Relaxed structures: SrMgAu

Films of SrMgAu with (010) faces were cut to different thicknesses. Each has the bulk's composition, and bare surfaces. The in-plane lattice was held at the bulk's, and all atoms relaxed.

SrMgAu (Pnma), relaxed in PBEsol (VASP):
{"group": "Pnma", "cell": {"a": 7.717, "b": 4.464, "c": 8.902}, "sites": [["Au", "4c", 0.2263, 0.75, 0.6232], ["Mg", "4c", 0.1362, 0.25, 0.4391], ["Sr", "4c", 0.0341, 0.25, 0.8232]]}

The (010) surface of SrMgAu (Pnma), 4.5 Å film, relaxed in r2SCAN (VASP):
12
Lattice="9.0145 0 0 0 7.7963 0 0 0 15.2323" pbc="T T F"
Sr 8.231 0.634 5.962
Sr 5.291 4.533 5.962
Mg 3.298 0.704 6.855
Mg 1.209 4.602 6.855
Au 5.701 1.808 7.397
Au 7.82 5.706 7.397
Au 1.194 2.09 7.835
Au 3.313 5.989 7.835
Mg 7.805 3.194 8.377
Mg 5.716 7.092 8.377
Sr 3.723 3.264 9.27
Sr 0.784 7.162 9.27

The (010) surface of SrMgAu (Pnma), 4.5 Å film, relaxed in PBEsol (VASP):
12
Lattice="8.9018 0 0 0 7.7169 0 0 0 15.2323" pbc="T T F"
Sr 8.138 0.675 5.965
Sr 5.215 4.533 5.965
Mg 3.2 0.669 6.84
Mg 1.251 4.527 6.84
Au 5.593 1.806 7.325
Au 7.76 5.665 7.325
Au 1.142 2.052 7.907
Au 3.309 5.91 7.907
Mg 7.65 3.19 8.392
Mg 5.702 7.048 8.392
Sr 3.687 3.184 9.268
Sr 0.764 7.042 9.268

The (010) surface of SrMgAu (Pnma), 6.7 Å film, relaxed in r2SCAN (VASP):
18
Lattice="9.0145 0 0 0 7.7963 0 0 0 17.4646" pbc="T T F"
Sr 7.528 0.309 6.453
Mg 3.828 0.978 6.537
Sr 5.994 4.207 6.453
Mg 0.68 4.876 6.537
Au 1.169 2.142 6.726
Au 3.339 6.041 6.726
Au 5.702 1.79 8.732
Mg 8.398 2.912 8.732
Sr 2.994 3.595 8.732
Au 7.82 5.688 8.732
Mg 5.123 6.81 8.732
Sr 1.513 7.493 8.732
Au 1.169 2.142 10.738
Au 3.339 6.041 10.738
Mg 3.828 0.978 10.928
Mg 0.68 4.876 10.928
Sr 7.528 0.309 11.011
Sr 5.994 4.207 11.011

The (010) surface of SrMgAu (Pnma), 6.7 Å film, relaxed in PBEsol (VASP):
18
Lattice="8.9018 0 0 0 7.7169 0 0 0 17.4646" pbc="T T F"
Sr 7.422 0.291 6.481
Mg 3.76 0.988 6.54
Sr 5.931 4.149 6.481
Mg 0.691 4.847 6.54
Au 1.135 2.117 6.724
Au 3.316 5.976 6.724
Au 5.618 1.772 8.732
Mg 8.288 2.866 8.732
Sr 2.945 3.57 8.732
Au 7.735 5.63 8.732
Mg 5.065 6.725 8.732
Sr 1.506 7.429 8.732
Au 1.135 2.117 10.74
Au 3.316 5.976 10.74
Mg 3.76 0.988 10.925
Mg 0.691 4.847 10.925
Sr 7.422 0.291 10.984
Sr 5.931 4.149 10.984

The (010) surface of SrMgAu (Pnma), 8.9 Å film, relaxed in r2SCAN (VASP):
24
Lattice="9.0145 0 0 0 7.7963 0 0 0 19.6969" pbc="T T F"
Sr 7.615 0.354 6.402
Sr 5.907 4.253 6.402
Mg 3.806 1 6.503
Mg 0.701 4.898 6.503
Au 1.24 2.161 6.758
Au 3.268 6.059 6.758
Au 5.629 1.777 8.508
Au 7.892 5.675 8.508
Mg 8.47 2.905 8.699
Mg 5.052 6.804 8.699
Sr 2.938 3.629 8.862
Sr 1.569 7.527 8.862
Sr 7.445 0.269 10.834
Sr 6.076 4.167 10.834
Mg 3.963 0.993 10.998
Mg 0.544 4.891 10.998
Au 1.122 2.121 11.189
Au 3.385 6.019 11.189
Au 5.747 1.737 12.939
Au 7.775 5.635 12.939
Mg 8.314 2.899 13.194
Mg 5.208 6.797 13.194
Sr 3.107 3.544 13.295
Sr 1.4 7.442 13.295

The (010) surface of SrMgAu (Pnma), 8.9 Å film, relaxed in PBEsol (VASP):
24
Lattice="8.9018 0 0 0 7.7169 0 0 0 19.6969" pbc="T T F"
Sr 7.496 0.328 6.432
Sr 5.856 4.186 6.432
Mg 3.755 0.996 6.511
Mg 0.695 4.855 6.511
Au 1.202 2.126 6.759
Au 3.249 5.985 6.759
Au 5.566 1.76 8.54
Au 7.786 5.618 8.54
Mg 8.351 2.848 8.727
Mg 5.002 6.706 8.727
Sr 2.902 3.596 8.845
Sr 1.549 7.454 8.845
Sr 7.353 0.263 10.852
Sr 5.999 4.121 10.852
Mg 3.9 1.011 10.97
Mg 0.551 4.869 10.97
Au 1.116 2.099 11.157
Au 3.335 5.957 11.157
Au 5.653 1.732 12.938
Au 7.7 5.591 12.938
Mg 8.206 2.862 13.186
Mg 5.146 6.721 13.186
Sr 3.045 3.531 13.265
Sr 1.406 7.389 13.265
